Relaxed structures from a DFT study of these cases:
- TiCl4 adsorbed on a full inhibitor layer of acetic acid (bound by AcOH → C2H3O2* + ½ H2; 5.6 per nm²) on bare TiN(100)
- the reaction [C2H3O2]* + TiCl4 → Cl* + [C2H3O2]TiCl3* at a full inhibitor layer of acetic acid (bound by AcOH → C2H3O2* + ½ H2; 5.6 per nm²) on bare TiN(100)
- TiCl4 adsorbed on a full inhibitor layer of acetic acid (bound by AcOH → C2H3O2* + ½ H2; 5.6 per nm²), less one molecule per cell, on bare TiN(100)
- the reaction TiCl4 → TiCl3* + Cl* at a full inhibitor layer of acetic acid (bound by AcOH → C2H3O2* + ½ H2; 5.6 per nm²), less one molecule per cell, on bare TiN(100)

They can include metastable forms and reference structures, such as a clean host or a free molecule. Learned potentials proposed many of the starting structures, and made any amorphous part.

A slab (C18Cl4H27N80O18Ti81, net moment 1.1 μB), relaxed in r2SCAN+rVV10 with the first 80 atoms held:
228
Lattice="13.3585 0 0 0 13.3585 0 0 0 25" pbc="T T F"
N 0 0 6
N 6.679 0 6
Ti 4.676 0.668 6
Ti 11.355 0.668 6
N 2.672 1.336 6
N 9.351 1.336 6
Ti 0.668 2.004 6
Ti 7.347 2.004 6
N 5.343 2.672 6
N 12.023 2.672 6
Ti 3.34 3.34 6
Ti 10.019 3.34 6
N 1.336 4.008 6
N 8.015 4.008 6
Ti 6.011 4.676 6
Ti 12.691 4.676 6
N 4.008 5.343 6
N 10.687 5.343 6
Ti 2.004 6.011 6
Ti 8.683 6.011 6
N 0 6.679 6
N 6.679 6.679 6
Ti 4.676 7.347 6
Ti 11.355 7.347 6
N 2.672 8.015 6
N 9.351 8.015 6
Ti 0.668 8.683 6
Ti 7.347 8.683 6
N 5.343 9.351 6
N 12.023 9.351 6
Ti 3.34 10.019 6
Ti 10.019 10.019 6
N 1.336 10.687 6
N 8.015 10.687 6
Ti 6.011 11.355 6
Ti 12.691 11.355 6
N 4.008 12.023 6
N 10.687 12.023 6
Ti 2.004 12.691 6
Ti 8.683 12.691 6
Ti 0 0 8.112
Ti 6.679 0 8.112
N 4.676 0.668 8.112
N 11.355 0.668 8.112
Ti 2.672 1.336 8.112
Ti 9.351 1.336 8.112
N 0.668 2.004 8.112
N 7.347 2.004 8.112
Ti 5.343 2.672 8.112
Ti 12.023 2.672 8.112
N 3.34 3.34 8.112
N 10.019 3.34 8.112
Ti 1.336 4.008 8.112
Ti 8.015 4.008 8.112
N 6.011 4.676 8.112
N 12.691 4.676 8.112
Ti 4.008 5.343 8.112
Ti 10.687 5.343 8.112
N 2.004 6.011 8.112
N 8.683 6.011 8.112
Ti 0 6.679 8.112
Ti 6.679 6.679 8.112
N 4.676 7.347 8.112
N 11.355 7.347 8.112
Ti 2.672 8.015 8.112
Ti 9.351 8.015 8.112
N 0.668 8.683 8.112
N 7.347 8.683 8.112
Ti 5.343 9.351 8.112
Ti 12.023 9.351 8.112
N 3.34 10.019 8.112
N 10.019 10.019 8.112
Ti 1.336 10.687 8.112
Ti 8.015 10.687 8.112
N 6.011 11.355 8.112
N 12.691 11.355 8.112
Ti 4.008 12.023 8.112
Ti 10.687 12.023 8.112
N 2.004 12.691 8.112
N 8.683 12.691 8.112
Ti 4.674 0.671 10.216
Ti 0.662 2.007 10.234
Ti 7.358 1.996 10.225
N 5.348 2.671 10.242
Ti 3.341 3.347 10.213
Ti 6.017 4.675 10.208
Ti 12.688 4.676 10.248
N 4.008 5.35 10.25
Ti 1.999 6.013 10.224
Ti 8.684 5.999 10.225
Ti 11.359 7.338 10.225
Ti 4.666 7.357 10.22
Ti 0.668 8.69 10.222
Ti 7.346 8.676 10.22
Ti 3.341 10.024 10.229
Ti 10.015 10.014 10.219
Ti 6.012 11.353 10.214
Ti 12.689 11.362 10.219
Ti 2.005 12.7 10.22
Ti 8.685 12.684 10.237
N 0 0.004 10.263
Ti 11.355 0.665 10.254
N 2.671 1.344 10.252
N 9.356 1.331 10.259
N 12.02 2.671 10.26
Ti 10.022 3.338 10.253
N 1.334 4.009 10.26
N 8.018 4 10.26
N 10.687 5.339 10.268
N 0.002 6.68 10.261
N 6.676 6.678 10.25
N 2.667 8.02 10.258
N 9.351 8.006 10.253
N 5.342 9.352 10.255
N 12.021 9.351 10.252
N 1.338 10.693 10.253
N 8.014 10.682 10.252
N 4.007 12.025 10.252
N 10.685 12.021 10.262
N 6.681 13.356 10.253
N 6.008 4.677 12.234
N 6.009 11.353 12.242
N 12.691 11.357 12.246
N 4.666 0.701 12.277
Ti 9.353 1.311 12.338
N 0.661 1.996 12.297
N 7.351 1.975 12.283
Ti 5.353 2.673 12.346
Ti 12.018 2.674 12.34
N 3.375 3.359 12.271
N 2.019 5.994 12.289
N 8.65 5.99 12.295
N 4.658 7.379 12.282
N 11.378 7.36 12.289
N 7.354 8.646 12.28
N 0.656 8.719 12.287
N 9.99 9.992 12.28
N 2.036 12.715 12.279
N 8.674 12.666 12.345
N 11.361 0.651 12.373
Ti 2.677 1.359 12.367
N 10.009 3.341 12.367
Ti 1.354 4.011 12.377
Ti 8.009 3.99 12.383
N 12.7 4.688 12.359
Ti 4.017 5.35 12.355
Ti 10.678 5.348 12.397
Ti 0.006 6.676 12.38
Ti 6.672 6.669 12.356
Ti 2.663 8.032 12.376
Ti 9.342 8.001 12.365
Ti 5.341 9.358 12.367
Ti 12.025 9.353 12.362
N 3.342 10.029 12.356
Ti 1.341 10.7 12.366
Ti 8.013 10.676 12.364
Ti 4.007 12.037 12.363
Ti 10.689 12.009 12.388
Ti 6.67 13.349 12.364
Ti -0.001 13.355 12.389
O 5.623 2.825 14.348
O 2.59 1.7 14.387
O 1.651 3.74 14.366
O 7.614 3.861 14.388
O 4.312 5.567 14.369
O 10.49 5.712 14.389
O 6.316 6.58 14.377
O 0.313 6.887 14.378
O 9.464 7.708 14.376
O 2.324 7.887 14.385
O 5.695 9.495 14.384
O 11.839 9.623 14.363
O 7.723 10.46 14.368
O 1.244 11.024 14.358
O 10.815 11.617 14.38
O 4.278 12.25 14.378
O 0.267 13.04 14.391
O 6.301 13.219 14.36
Cl 9.163 1.082 14.931
Cl 12.172 2.833 14.908
C 5.249 6.2 14.94
C 11.219 10.562 14.947
C 0.887 12.089 14.947
C 5.261 12.808 14.948
C 2.154 2.743 14.959
C 6.6 3.359 14.953
C 9.969 6.706 14.969
C 1.295 7.428 14.963
C 6.742 9.918 14.954
Ti 10.712 1.913 16.422
C 6.54 3.372 16.449
C 5.05 6.563 16.38
H 4.503 7.511 16.383
C 6.854 9.747 16.44
H 9.874 10.02 16.441
C 10.901 10.393 16.398
C 1.227 12.197 16.401
C 5.176 13.021 16.429
C 2.195 2.801 16.456
C 9.91 6.681 16.463
C 1.247 7.528 16.458
H 4.571 0.559 16.588
H 7.441 8.84 16.616
H 2.198 11.735 16.568
H 9.007 6.135 16.747
H 1.215 13.233 16.725
H 1.2 2.537 16.826
H 7.032 2.466 16.81
H 5.504 3.364 16.783
H 2.41 3.818 16.781
H 0.247 7.315 16.827
H 1.577 8.52 16.766
H 2.919 2.098 16.86
H 7.087 4.219 16.854
H 4.444 5.816 16.889
H 10.756 6.132 16.869
H 6.002 6.708 16.887
H 1.946 6.799 16.876
H 9.856 7.689 16.866
H 5.876 9.623 16.897
H 11.562 9.663 16.86
H 7.391 10.587 16.878
H 10.934 11.35 16.914
H 4.671 12.186 16.911
H 6.164 13.184 16.853
H 0.478 11.65 16.98
Cl 11.792 0.386 17.648
Cl 9.764 3.428 17.76

A slab (C18Cl4H27N80O18Ti81), relaxed in r2SCAN+rVV10 with the first 80 atoms held:
228
Lattice="13.3585 0 0 0 13.3585 0 0 0 25" pbc="T T F"
N 0 0 6
N 6.679 0 6
Ti 4.676 0.668 6
Ti 11.355 0.668 6
N 2.672 1.336 6
N 9.351 1.336 6
Ti 0.668 2.004 6
Ti 7.347 2.004 6
N 5.343 2.672 6
N 12.023 2.672 6
Ti 3.34 3.34 6
Ti 10.019 3.34 6
N 1.336 4.008 6
N 8.015 4.008 6
Ti 6.011 4.676 6
Ti 12.691 4.676 6
N 4.008 5.343 6
N 10.687 5.343 6
Ti 2.004 6.011 6
Ti 8.683 6.011 6
N 0 6.679 6
N 6.679 6.679 6
Ti 4.676 7.347 6
Ti 11.355 7.347 6
N 2.672 8.015 6
N 9.351 8.015 6
Ti 0.668 8.683 6
Ti 7.347 8.683 6
N 5.343 9.351 6
N 12.023 9.351 6
Ti 3.34 10.019 6
Ti 10.019 10.019 6
N 1.336 10.687 6
N 8.015 10.687 6
Ti 6.011 11.355 6
Ti 12.691 11.355 6
N 4.008 12.023 6
N 10.687 12.023 6
Ti 2.004 12.691 6
Ti 8.683 12.691 6
Ti 0 0 8.112
Ti 6.679 0 8.112
N 4.676 0.668 8.112
N 11.355 0.668 8.112
Ti 2.672 1.336 8.112
Ti 9.351 1.336 8.112
N 0.668 2.004 8.112
N 7.347 2.004 8.112
Ti 5.343 2.672 8.112
Ti 12.023 2.672 8.112
N 3.34 3.34 8.112
N 10.019 3.34 8.112
Ti 1.336 4.008 8.112
Ti 8.015 4.008 8.112
N 6.011 4.676 8.112
N 12.691 4.676 8.112
Ti 4.008 5.343 8.112
Ti 10.687 5.343 8.112
N 2.004 6.011 8.112
N 8.683 6.011 8.112
Ti 0 6.679 8.112
Ti 6.679 6.679 8.112
N 4.676 7.347 8.112
N 11.355 7.347 8.112
Ti 2.672 8.015 8.112
Ti 9.351 8.015 8.112
N 0.668 8.683 8.112
N 7.347 8.683 8.112
Ti 5.343 9.351 8.112
Ti 12.023 9.351 8.112
N 3.34 10.019 8.112
N 10.019 10.019 8.112
Ti 1.336 10.687 8.112
Ti 8.015 10.687 8.112
N 6.011 11.355 8.112
N 12.691 11.355 8.112
Ti 4.008 12.023 8.112
Ti 10.687 12.023 8.112
N 2.004 12.691 8.112
N 8.683 12.691 8.112
Ti 4.676 0.673 10.215
N 9.354 1.33 10.246
Ti 0.661 2.007 10.231
Ti 7.356 1.998 10.222
N 5.345 2.673 10.244
Ti 3.338 3.346 10.217
Ti 10.026 3.337 10.243
Ti 6.012 4.677 10.206
Ti 1.997 6.012 10.226
Ti 8.686 6.005 10.226
Ti 11.361 7.341 10.229
Ti 4.666 7.358 10.22
Ti 0.668 8.688 10.227
Ti 7.348 8.677 10.222
N 12.019 9.352 10.249
Ti 3.341 10.022 10.228
Ti 10.011 10.009 10.228
Ti 6.013 11.352 10.215
Ti 12.696 11.358 10.218
Ti 2.009 12.701 10.22
Ti 8.68 12.682 10.236
N 0.003 0.001 10.259
Ti 11.357 0.669 10.263
N 2.672 1.344 10.253
N 12.021 2.669 10.266
N 1.332 4.008 10.264
N 8.018 4.003 10.256
Ti 12.686 4.668 10.253
N 4.005 5.349 10.251
N 10.689 5.34 10.268
N 0 6.678 10.263
N 6.676 6.68 10.251
N 2.667 8.019 10.258
N 9.353 8.006 10.258
N 5.343 9.352 10.257
N 1.341 10.691 10.25
N 8.015 10.682 10.255
N 4.009 12.025 10.254
N 10.686 12.02 10.254
N 6.679 13.356 10.251
N 6.005 4.68 12.23
N 6.01 11.354 12.239
N 4.666 0.704 12.28
Ti 9.34 1.313 12.32
N 0.664 1.989 12.281
N 7.343 1.983 12.271
N 10.011 3.343 12.339
N 3.371 3.36 12.281
N 2.015 5.991 12.291
N 8.651 5.991 12.294
N 4.658 7.38 12.28
N 11.377 7.361 12.296
N 7.356 8.646 12.279
N 0.658 8.716 12.293
Ti 12.008 9.37 12.333
N 9.994 10.01 12.317
N 12.694 11.36 12.25
Ti 10.691 12.015 12.317
N 2.039 12.713 12.283
N 11.366 0.637 12.369
Ti 2.684 1.366 12.37
Ti 12.012 2.643 12.383
Ti 5.359 2.674 12.353
Ti 1.336 4.01 12.385
Ti 8.006 4.007 12.369
N 12.693 4.677 12.378
Ti 4.012 5.345 12.355
Ti 10.691 5.336 12.394
Ti 0.005 6.688 12.382
Ti 6.668 6.674 12.357
Ti 2.664 8.031 12.377
Ti 9.349 7.996 12.376
Ti 5.339 9.361 12.373
N 3.346 10.026 12.355
Ti 1.34 10.687 12.357
Ti 8.021 10.676 12.374
Ti 4.006 12.041 12.366
N 8.677 12.667 12.351
Ti 0.02 13.339 12.371
Ti 6.674 13.346 12.363
O 2.555 1.692 14.383
O 5.647 2.831 14.369
O 1.574 3.711 14.375
O 7.616 3.909 14.37
O 4.31 5.562 14.366
O 10.477 5.663 14.385
O 6.313 6.577 14.378
O 0.319 6.879 14.383
O 9.461 7.666 14.391
O 2.338 7.865 14.39
O 5.699 9.487 14.382
O 11.862 9.736 14.364
O 7.725 10.451 14.363
O 1.294 11.01 14.365
O 4.301 12.242 14.381
O 0.3 13.018 14.419
O 6.322 13.21 14.351
O 11.107 11.833 14.636
Cl 9.048 1.345 14.792
Cl 12.034 2.319 14.853
C 5.253 6.179 14.943
C 1.011 12.102 14.94
C 2.062 2.705 14.966
C 6.637 3.361 14.954
C 9.907 6.627 14.968
C 1.325 7.373 14.969
C 6.757 9.888 14.953
C 5.3 12.773 14.951
C 11.589 10.697 15.096
Ti 10.847 0.216 15.67
H 2.429 13.017 16.139
C 1.588 12.337 16.297
C 5.071 6.494 16.397
C 9.707 6.523 16.449
H 4.517 7.436 16.441
C 6.9 9.661 16.425
C 5.277 12.919 16.442
C 2.015 2.695 16.461
C 6.663 3.301 16.452
C 1.331 7.348 16.468
H 7.51 8.762 16.546
H 8.639 6.364 16.622
C 11.821 10.536 16.561
H 4.835 0.536 16.666
H 7.086 2.332 16.732
H 12.541 9.736 16.713
H 1.958 11.408 16.724
H 1.097 2.176 16.755
H 1.971 3.71 16.849
H 1.923 6.485 16.784
H 6.293 12.908 16.835
H 2.865 2.151 16.871
H 5.653 3.361 16.854
H 7.302 4.079 16.862
H 4.477 5.726 16.887
H 10.265 5.685 16.859
H 6.028 6.631 16.896
H 0.321 7.23 16.855
H 9.985 7.458 16.936
H 1.807 8.246 16.86
H 5.933 9.501 16.895
H 7.436 10.491 16.882
H 4.662 12.148 16.901
H 10.869 10.271 17.028
H 12.153 11.457 17.04
Cl 9.282 12.557 17.02
H 0.877 12.836 16.951
Cl 12.086 0.669 17.524

A slab (C18Cl4H27N80O18Ti81), relaxed in r2SCAN+rVV10 with the first 80 atoms held:
228
Lattice="13.3585 0 0 0 13.3585 0 0 0 25" pbc="T T F"
N 0 0 6
N 6.679 0 6
Ti 4.676 0.668 6
Ti 11.355 0.668 6
N 2.672 1.336 6
N 9.351 1.336 6
Ti 0.668 2.004 6
Ti 7.347 2.004 6
N 5.343 2.672 6
N 12.023 2.672 6
Ti 3.34 3.34 6
Ti 10.019 3.34 6
N 1.336 4.008 6
N 8.015 4.008 6
Ti 6.011 4.676 6
Ti 12.691 4.676 6
N 4.008 5.343 6
N 10.687 5.343 6
Ti 2.004 6.011 6
Ti 8.683 6.011 6
N 0 6.679 6
N 6.679 6.679 6
Ti 4.676 7.347 6
Ti 11.355 7.347 6
N 2.672 8.015 6
N 9.351 8.015 6
Ti 0.668 8.683 6
Ti 7.347 8.683 6
N 5.343 9.351 6
N 12.023 9.351 6
Ti 3.34 10.019 6
Ti 10.019 10.019 6
N 1.336 10.687 6
N 8.015 10.687 6
Ti 6.011 11.355 6
Ti 12.691 11.355 6
N 4.008 12.023 6
N 10.687 12.023 6
Ti 2.004 12.691 6
Ti 8.683 12.691 6
Ti 0 0 8.112
Ti 6.679 0 8.112
N 4.676 0.668 8.112
N 11.355 0.668 8.112
Ti 2.672 1.336 8.112
Ti 9.351 1.336 8.112
N 0.668 2.004 8.112
N 7.347 2.004 8.112
Ti 5.343 2.672 8.112
Ti 12.023 2.672 8.112
N 3.34 3.34 8.112
N 10.019 3.34 8.112
Ti 1.336 4.008 8.112
Ti 8.015 4.008 8.112
N 6.011 4.676 8.112
N 12.691 4.676 8.112
Ti 4.008 5.343 8.112
Ti 10.687 5.343 8.112
N 2.004 6.011 8.112
N 8.683 6.011 8.112
Ti 0 6.679 8.112
Ti 6.679 6.679 8.112
N 4.676 7.347 8.112
N 11.355 7.347 8.112
Ti 2.672 8.015 8.112
Ti 9.351 8.015 8.112
N 0.668 8.683 8.112
N 7.347 8.683 8.112
Ti 5.343 9.351 8.112
Ti 12.023 9.351 8.112
N 3.34 10.019 8.112
N 10.019 10.019 8.112
Ti 1.336 10.687 8.112
Ti 8.015 10.687 8.112
N 6.011 11.355 8.112
N 12.691 11.355 8.112
Ti 4.008 12.023 8.112
Ti 10.687 12.023 8.112
N 2.004 12.691 8.112
N 8.683 12.691 8.112
Ti 4.675 0.673 10.215
N 9.354 1.33 10.245
Ti 0.661 2.006 10.232
Ti 7.356 1.999 10.222
N 5.345 2.673 10.243
Ti 3.337 3.347 10.217
Ti 10.025 3.337 10.243
Ti 6.012 4.677 10.206
Ti 1.997 6.012 10.226
Ti 8.687 6.004 10.228
Ti 11.361 7.339 10.229
Ti 4.666 7.357 10.22
Ti 0.667 8.687 10.226
Ti 7.348 8.677 10.222
N 12.02 9.351 10.248
Ti 3.342 10.022 10.227
Ti 10.011 10.008 10.228
N 1.341 10.69 10.247
Ti 6.013 11.352 10.215
Ti 12.697 11.359 10.216
Ti 2.009 12.701 10.22
Ti 8.679 12.683 10.234
N 0.003 0.001 10.26
Ti 11.357 0.669 10.265
N 2.671 1.344 10.254
N 12.021 2.668 10.269
N 1.331 4.008 10.264
N 8.018 4.003 10.257
Ti 12.686 4.668 10.255
N 4.006 5.349 10.252
N 10.689 5.339 10.269
N 0 6.677 10.263
N 6.677 6.68 10.251
N 2.668 8.018 10.258
N 9.353 8.007 10.258
N 5.343 9.352 10.257
N 8.015 10.682 10.254
N 4.009 12.025 10.254
N 10.686 12.02 10.254
N 6.678 13.357 10.251
N 6.005 4.68 12.23
N 6.01 11.354 12.24
N 12.693 11.36 12.249
N 4.665 0.703 12.278
Ti 9.341 1.314 12.319
N 0.662 1.988 12.284
N 7.342 1.984 12.269
N 10.011 3.344 12.342
N 3.371 3.36 12.281
N 2.015 5.992 12.292
N 8.652 5.992 12.297
N 4.659 7.38 12.281
N 11.378 7.362 12.293
N 7.357 8.647 12.28
N 0.658 8.714 12.29
Ti 12.011 9.374 12.33
N 9.995 10.012 12.317
Ti 10.69 12.017 12.313
N 2.04 12.711 12.282
N 8.677 12.667 12.345
N 11.366 0.636 12.37
Ti 2.681 1.365 12.374
Ti 12.012 2.641 12.38
Ti 5.358 2.674 12.352
Ti 1.336 4.011 12.386
Ti 8.006 4.006 12.371
N 12.694 4.676 12.38
Ti 4.013 5.346 12.357
Ti 10.689 5.335 12.397
Ti 0.005 6.688 12.383
Ti 6.669 6.674 12.356
Ti 2.664 8.03 12.377
Ti 9.35 7.996 12.373
Ti 5.341 9.362 12.373
N 3.347 10.025 12.351
Ti 1.34 10.683 12.351
Ti 8.023 10.676 12.37
Ti 4.005 12.04 12.366
Ti 0.02 13.335 12.373
Ti 6.674 13.346 12.364
O 1.281 10.977 14.348
O 2.555 1.698 14.387
O 5.642 2.828 14.364
O 1.571 3.716 14.373
O 7.611 3.905 14.372
O 4.314 5.564 14.369
O 10.504 5.684 14.386
O 6.317 6.58 14.373
O 0.313 6.899 14.389
O 9.486 7.686 14.394
O 2.335 7.879 14.387
O 5.707 9.497 14.386
O 11.838 9.728 14.367
O 7.734 10.46 14.365
O 4.291 12.243 14.382
O 0.317 12.997 14.421
O 6.311 13.213 14.352
O 11.061 11.813 14.669
Cl 9.05 1.337 14.769
Cl 12.031 2.29 14.883
C 5.259 6.181 14.942
C 1.002 12.063 14.939
C 2.071 2.716 14.967
C 6.631 3.356 14.954
C 9.978 6.671 14.973
C 1.309 7.418 14.969
C 6.759 9.908 14.956
C 5.285 12.786 14.951
C 11.458 10.635 15.117
Ti 10.855 0.203 15.676
C 1.533 12.205 16.331
C 5.089 6.499 16.397
H 4.556 7.453 16.443
C 6.891 9.711 16.435
H 2.511 11.731 16.359
C 5.244 12.96 16.439
C 2.046 2.732 16.463
C 6.651 3.293 16.451
C 9.911 6.609 16.469
C 1.285 7.497 16.467
H 4.693 0.525 16.641
H 7.46 8.788 16.58
C 11.432 10.361 16.583
H 1.581 13.247 16.628
H 7.123 2.347 16.732
H 9.095 5.933 16.736
H 1.081 2.321 16.777
H 5.638 3.304 16.849
H 2.113 3.754 16.829
H 1.492 8.524 16.772
H 12.008 9.461 16.781
H 6.253 13.057 16.835
H 2.842 2.112 16.872
H 7.248 4.102 16.866
H 4.482 5.741 16.89
H 10.83 6.178 16.864
H 6.051 6.616 16.89
H 2.085 6.87 16.864
H 0.329 7.16 16.859
H 9.72 7.59 16.896
H 5.916 9.598 16.905
H 10.389 10.209 16.874
H 7.455 10.532 16.875
H 4.71 12.139 16.913
H 0.874 11.68 17.027
Cl 9.257 12.729 17.111
H 11.792 11.205 17.171
Cl 12.249 0.448 17.449

A slab (C18Cl4H27N80O18Ti81, net moment 1 μB), relaxed in r2SCAN+rVV10 with the first 80 atoms held:
228
Lattice="13.3585 0 0 0 13.3585 0 0 0 25" pbc="T T F"
N 0 0 6
N 6.679 0 6
Ti 4.676 0.668 6
Ti 11.355 0.668 6
N 2.672 1.336 6
N 9.351 1.336 6
Ti 0.668 2.004 6
Ti 7.347 2.004 6
N 5.343 2.672 6
N 12.023 2.672 6
Ti 3.34 3.34 6
Ti 10.019 3.34 6
N 1.336 4.008 6
N 8.015 4.008 6
Ti 6.011 4.676 6
Ti 12.691 4.676 6
N 4.008 5.343 6
N 10.687 5.343 6
Ti 2.004 6.011 6
Ti 8.683 6.011 6
N 0 6.679 6
N 6.679 6.679 6
Ti 4.676 7.347 6
Ti 11.355 7.347 6
N 2.672 8.015 6
N 9.351 8.015 6
Ti 0.668 8.683 6
Ti 7.347 8.683 6
N 5.343 9.351 6
N 12.023 9.351 6
Ti 3.34 10.019 6
Ti 10.019 10.019 6
N 1.336 10.687 6
N 8.015 10.687 6
Ti 6.011 11.355 6
Ti 12.691 11.355 6
N 4.008 12.023 6
N 10.687 12.023 6
Ti 2.004 12.691 6
Ti 8.683 12.691 6
Ti 0 0 8.112
Ti 6.679 0 8.112
N 4.676 0.668 8.112
N 11.355 0.668 8.112
Ti 2.672 1.336 8.112
Ti 9.351 1.336 8.112
N 0.668 2.004 8.112
N 7.347 2.004 8.112
Ti 5.343 2.672 8.112
Ti 12.023 2.672 8.112
N 3.34 3.34 8.112
N 10.019 3.34 8.112
Ti 1.336 4.008 8.112
Ti 8.015 4.008 8.112
N 6.011 4.676 8.112
N 12.691 4.676 8.112
Ti 4.008 5.343 8.112
Ti 10.687 5.343 8.112
N 2.004 6.011 8.112
N 8.683 6.011 8.112
Ti 0 6.679 8.112
Ti 6.679 6.679 8.112
N 4.676 7.347 8.112
N 11.355 7.347 8.112
Ti 2.672 8.015 8.112
Ti 9.351 8.015 8.112
N 0.668 8.683 8.112
N 7.347 8.683 8.112
Ti 5.343 9.351 8.112
Ti 12.023 9.351 8.112
N 3.34 10.019 8.112
N 10.019 10.019 8.112
Ti 1.336 10.687 8.112
Ti 8.015 10.687 8.112
N 6.011 11.355 8.112
N 12.691 11.355 8.112
Ti 4.008 12.023 8.112
Ti 10.687 12.023 8.112
N 2.004 12.691 8.112
N 8.683 12.691 8.112
Ti 4.676 0.672 10.215
N 9.355 1.33 10.248
Ti 0.659 2.007 10.231
Ti 7.357 1.999 10.22
N 5.346 2.673 10.244
Ti 3.338 3.346 10.215
Ti 10.027 3.336 10.243
Ti 6.012 4.677 10.205
Ti 1.997 6.012 10.225
Ti 8.686 6.004 10.226
Ti 11.361 7.34 10.228
Ti 4.666 7.358 10.219
Ti 0.668 8.689 10.226
Ti 7.348 8.677 10.221
Ti 3.341 10.023 10.228
Ti 10.011 10.009 10.226
Ti 6.013 11.352 10.214
Ti 12.696 11.358 10.218
Ti 2.008 12.701 10.221
Ti 8.682 12.684 10.235
N 0.002 0.001 10.26
Ti 11.357 0.671 10.26
N 2.671 1.344 10.253
N 12.021 2.669 10.271
N 1.332 4.009 10.264
N 8.019 4.003 10.257
Ti 12.686 4.667 10.251
N 4.006 5.35 10.25
N 10.689 5.34 10.268
N 0 6.678 10.263
N 6.677 6.679 10.25
N 2.667 8.019 10.259
N 9.353 8.006 10.257
N 5.343 9.352 10.257
N 12.02 9.352 10.251
N 1.341 10.691 10.252
N 8.015 10.682 10.255
N 4.009 12.025 10.254
N 10.687 12.02 10.256
N 6.68 13.356 10.251
N 6.006 4.68 12.229
N 6.01 11.353 12.238
N 4.665 0.704 12.278
Ti 9.341 1.319 12.329
N 0.664 1.991 12.278
N 7.345 1.983 12.269
N 10.01 3.343 12.34
N 3.373 3.36 12.278
N 2.016 5.992 12.289
N 8.651 5.991 12.293
N 4.658 7.38 12.28
N 11.378 7.362 12.295
N 7.356 8.646 12.277
N 0.657 8.717 12.292
Ti 12.009 9.369 12.339
N 9.993 10.008 12.312
N 12.694 11.359 12.251
Ti 10.69 12.013 12.324
N 2.04 12.714 12.28
N 8.676 12.665 12.344
N 11.358 0.636 12.368
Ti 2.685 1.365 12.372
Ti 12.015 2.646 12.412
Ti 5.357 2.675 12.354
Ti 1.339 4.012 12.386
Ti 8.005 4.006 12.373
N 12.695 4.678 12.373
Ti 4.014 5.346 12.355
Ti 10.69 5.336 12.396
Ti 0.005 6.689 12.383
Ti 6.668 6.674 12.357
Ti 2.665 8.03 12.378
Ti 9.348 7.997 12.376
Ti 5.339 9.361 12.375
N 3.346 10.026 12.354
Ti 1.341 10.688 12.361
Ti 8.021 10.676 12.376
Ti 4.006 12.04 12.367
Ti 0.018 13.341 12.377
Ti 6.675 13.346 12.363
O 6.319 13.206 14.343
O 2.555 1.693 14.379
O 5.649 2.824 14.364
O 1.592 3.72 14.37
O 7.615 3.904 14.367
O 4.312 5.558 14.364
O 10.488 5.677 14.383
O 6.314 6.573 14.375
O 0.321 6.878 14.382
O 9.469 7.677 14.385
O 2.34 7.864 14.387
O 5.701 9.484 14.38
O 11.861 9.73 14.361
O 7.726 10.447 14.357
O 1.3 11.014 14.367
O 4.299 12.238 14.38
O 0.309 13.022 14.403
O 11.062 11.815 14.605
Cl 9.041 1.308 14.79
Cl 12.067 2.389 14.831
C 5.257 6.171 14.942
C 1.011 12.108 14.938
C 5.302 12.764 14.949
C 2.069 2.71 14.964
C 6.642 3.347 14.953
C 9.939 6.652 14.967
C 1.329 7.37 14.967
C 6.762 9.881 14.951
C 11.582 10.713 15.072
Ti 10.835 0.212 15.768
H 2.433 12.998 16.151
C 1.564 12.351 16.302
C 6.674 3.271 16.448
C 5.083 6.475 16.399
C 6.913 9.646 16.42
C 5.293 12.898 16.441
C 2.019 2.699 16.457
C 9.804 6.584 16.458
C 1.341 7.337 16.466
H 4.546 7.427 16.453
H 7.483 8.718 16.53
C 11.871 10.594 16.533
H 4.865 0.519 16.676
H 1.083 2.211 16.748
H 7.1 2.3 16.715
H 8.757 6.363 16.682
H 12.636 9.835 16.679
H 2.004 3.715 16.845
H 1.935 6.473 16.774
H 1.893 11.421 16.759
H 6.313 12.872 16.824
H 2.85 2.129 16.87
H 5.666 3.326 16.856
H 7.315 4.045 16.864
H 4.477 5.712 16.883
H 10.429 5.794 16.867
H 6.042 6.591 16.897
H 0.334 7.219 16.857
H 10.042 7.55 16.902
H 1.82 8.232 16.859
H 5.945 9.522 16.9
H 7.493 10.449 16.871
H 4.672 12.131 16.898
H 0.854 12.888 16.928
H 10.949 10.299 17.038
H 12.175 11.539 16.986
Cl 9.267 12.452 17.094
Cl 12.059 0.794 17.603
